Relaxed structures: R32 Ni3S2(10-11) on Fm-3m Cu(111)

5 cells of Ni3S2(10-11) on 15 of Cu(111), with [11-2-3] along [3-41]; the film is strained by +3.5% and −1.1% in the plane and −0.9% along its normal. The learned potential PET-MAD placed the film on the substrate, for up to three pairs of terminations. DFT then relaxed up to 6 Å on each side of the interface, with the rest of the substrate held and the rest of the film rigid, and the same atoms of each slab alone.

The interface (90 Cu, 45 Ni and 30 S atoms), relaxed in r2SCAN+rVV10:
165
Lattice="-2.5239 8.7432 0 -8.8338 -2.1858 0 0 0 35.84" pbc="T T F"
Cu -7.571 -1.462 6.83
Cu -8.833 0.724 6.83
Cu -6.309 0.724 6.83
Cu -3.785 0.724 6.83
Cu -1.261 0.724 6.83
Cu -10.095 2.909 6.83
Cu -7.571 2.909 6.83
Cu -5.047 2.909 6.83
Cu -2.523 2.909 6.83
Cu -8.833 5.095 6.83
Cu -6.309 5.095 6.83
Cu -3.785 5.095 6.83
Cu -7.571 7.281 6.83
Cu -5.047 7.281 6.83
Cu -2.523 7.281 6.83
Cu -8.834 -0.734 8.857
Cu -6.31 -0.734 8.857
Cu -3.786 -0.734 8.857
Cu -7.572 1.452 8.857
Cu -5.048 1.452 8.857
Cu -2.524 1.452 8.857
Cu -8.834 3.638 8.857
Cu -6.31 3.638 8.857
Cu -3.786 3.638 8.857
Cu -1.262 3.638 8.857
Cu -10.096 5.823 8.857
Cu -7.572 5.824 8.857
Cu -5.048 5.824 8.857
Cu -2.524 5.824 8.857
Cu -3.786 8.009 8.857
Cu -8.829 -2.184 10.89
Cu -7.567 0.002 10.89
Cu -5.043 0.002 10.89
Cu -2.519 0.002 10.89
Cu -8.829 2.188 10.89
Cu -6.305 2.188 10.89
Cu -3.781 2.188 10.89
Cu -1.257 2.188 10.89
Cu -10.091 4.374 10.89
Cu -7.567 4.374 10.89
Cu -5.043 4.374 10.89
Cu -2.519 4.374 10.89
Cu -8.829 6.559 10.89
Cu -6.305 6.559 10.89
Cu -3.781 6.559 10.89
Cu -8.825 0.712 12.928
Cu -6.299 0.726 12.925
Cu -3.776 0.714 12.934
Cu -1.248 0.723 12.936
Cu -10.078 2.918 12.945
Cu -7.563 2.923 12.94
Cu -5.038 2.908 12.94
Cu -2.519 2.923 12.918
Cu -6.289 5.105 12.949
Cu -7.556 7.277 12.94
Cu -2.501 7.286 12.937
Cu -7.555 -1.466 12.951
Cu -8.819 5.097 12.968
Cu -3.778 5.107 12.959
Cu -5.031 7.279 12.962
Cu -7.577 1.452 14.946
Cu -2.514 1.483 14.937
Cu -1.241 3.634 14.948
Cu -8.814 -0.769 14.999
Cu -3.788 -0.757 15.007
Cu -6.274 -0.713 14.972
Cu -5.019 1.425 14.972
Cu -8.815 3.633 15.045
Cu -3.793 3.641 14.987
Cu -6.287 3.658 14.981
Cu -10.083 5.82 15.035
Cu -7.532 5.82 15.01
Cu -2.49 5.844 14.993
Cu -3.735 8.005 14.984
Cu -5.027 5.826 15.066
Cu -2.491 0.023 16.877
Cu -6.316 2.154 16.898
Cu -2.512 4.353 16.922
Cu -7.533 0.003 16.967
Cu -3.784 2.208 17.02
Cu -1.253 2.164 16.977
Cu -8.802 6.586 16.955
Cu -8.797 2.127 17.059
Cu -7.559 4.359 17.062
Cu -3.747 6.55 17.071
Cu -8.822 -2.156 17.189
Cu -4.997 0.011 17.153
Cu -10.046 4.374 17.157
Cu -5.008 4.354 17.154
Cu -6.283 6.596 17.17
S -6.628 -0.933 19.071
Ni -2.966 -0.491 19.113
Ni -8.748 0.06 19.064
Ni -5.539 2.658 19.08
S -6.346 4.747 19.119
Ni -2.608 5.336 19.091
Ni -8.437 5.633 19.093
S -3.552 1.649 19.198
S -9.443 2.181 19.218
S -3.4 7.438 19.179
Ni -5.137 0.39 20.032
Ni -10.67 6.55 19.998
Ni -2.101 3.043 20.095
Ni -7.861 3.457 20.069
Ni -4.883 6.08 20.082
S -0.673 1.495 21.05
S -6.472 1.917 21.038
S -3.465 4.564 21.068
S -9.267 4.988 21.062
Ni -8.441 7.067 21.14
S -6.274 7.581 21.091
Ni -2.863 0.93 21.178
Ni -8.663 1.396 21.166
Ni -5.629 4.004 21.161
Ni -2.611 6.671 21.162
S -6.66 -0.988 23.116
Ni -2.967 -0.574 23.085
Ni -8.766 -0.129 23.077
S -3.629 1.634 23.123
S -9.432 2.073 23.123
Ni -5.738 2.488 23.075
S -6.405 4.688 23.119
Ni -2.708 5.127 23.077
Ni -8.517 5.559 23.076
S -3.381 7.325 23.125
Ni -5.132 0.317 24.089
Ni -2.103 2.94 24.089
Ni -7.908 3.377 24.089
Ni -4.879 6 24.089
Ni -10.685 6.437 24.089
S -0.723 1.376 25.04
S -6.528 1.813 25.04
S -3.5 4.436 25.04
S -9.305 4.873 25.04
S -6.276 7.496 25.04
Ni -2.902 0.853 25.112
Ni -8.707 1.29 25.112
Ni -5.679 3.913 25.112
Ni -2.65 6.536 25.112
Ni -8.455 6.973 25.112
Ni -2.979 -0.695 27.012
Ni -8.784 -0.258 27.012
Ni -5.755 2.365 27.012
Ni -2.726 4.988 27.012
Ni -8.531 5.425 27.012
S -6.631 -1.08 27.092
S -3.603 1.543 27.092
S -9.408 1.98 27.092
S -6.379 4.603 27.092
S -3.35 7.226 27.092
Ni -5.093 0.253 28.102
Ni -2.065 2.876 28.102
Ni -7.87 3.313 28.102
Ni -4.841 5.936 28.102
Ni -10.646 6.373 28.102
Ni -2.748 0.712 28.96
Ni -8.553 1.149 28.96
Ni -5.524 3.772 28.96
Ni -2.495 6.395 28.96
Ni -8.3 6.832 28.96
S -0.675 1.371 29.056
S -6.48 1.808 29.056
S -3.451 4.431 29.056
S -9.256 4.868 29.056
S -6.228 7.491 29.056

The strained slab of R32 Ni3S2(10-11) alone (45 Ni and 30 S atoms), relaxed in r2SCAN+rVV10:
75
Lattice="-2.5239 8.7432 0 -8.8338 -2.1858 0 0 0 23.04" pbc="T T F"
S -6.602 -1.012 6.529
S -3.573 1.611 6.529
S -9.378 2.048 6.529
S -6.35 4.671 6.529
S -3.321 7.294 6.529
Ni -2.788 -0.465 6.656
Ni -8.594 -0.028 6.656
Ni -5.565 2.595 6.656
Ni -2.536 5.218 6.656
Ni -8.341 5.655 6.656
Ni -5.097 0.343 7.509
Ni -2.069 2.966 7.509
Ni -7.874 3.404 7.509
Ni -4.845 6.027 7.509
Ni -10.65 6.464 7.509
S -0.692 1.443 8.509
S -6.497 1.88 8.509
S -3.469 4.503 8.509
S -9.274 4.941 8.509
S -6.245 7.564 8.509
Ni -2.884 0.946 8.611
Ni -8.689 1.383 8.611
Ni -5.661 4.006 8.611
Ni -2.632 6.629 8.611
Ni -8.437 7.066 8.611
Ni -2.961 -0.591 10.515
Ni -8.766 -0.154 10.515
Ni -5.737 2.469 10.515
Ni -2.708 5.092 10.515
Ni -8.513 5.529 10.515
S -6.656 -1.012 10.567
S -3.627 1.611 10.567
S -9.432 2.049 10.567
S -6.404 4.672 10.567
S -3.375 7.295 10.567
Ni -5.126 0.289 11.53
Ni -2.098 2.912 11.53
Ni -7.903 3.35 11.53
Ni -4.874 5.972 11.53
Ni -10.679 6.41 11.53
S -0.718 1.348 12.48
S -6.523 1.786 12.48
S -3.494 4.409 12.48
S -9.299 4.846 12.48
S -6.27 7.469 12.48
Ni -2.897 0.825 12.552
Ni -8.702 1.263 12.552
Ni -5.673 3.886 12.552
Ni -2.644 6.509 12.552
Ni -8.45 6.946 12.552
S -6.626 -1.107 14.532
Ni -2.973 -0.723 14.452
Ni -8.778 -0.285 14.452
S -3.597 1.516 14.532
S -9.402 1.953 14.532
Ni -5.749 2.337 14.452
S -6.373 4.576 14.532
Ni -2.72 4.96 14.452
Ni -8.526 5.398 14.452
S -3.345 7.199 14.532
Ni -5.088 0.225 15.543
Ni -2.059 2.848 15.543
Ni -7.864 3.285 15.543
Ni -4.836 5.909 15.543
Ni -10.641 6.346 15.543
Ni -2.742 0.684 16.4
Ni -8.547 1.121 16.4
Ni -5.518 3.744 16.4
Ni -2.49 6.367 16.4
Ni -8.295 6.805 16.4
S -0.669 1.343 16.497
S -6.474 1.78 16.497
S -3.446 4.403 16.497
S -9.251 4.84 16.497
S -6.222 7.463 16.497
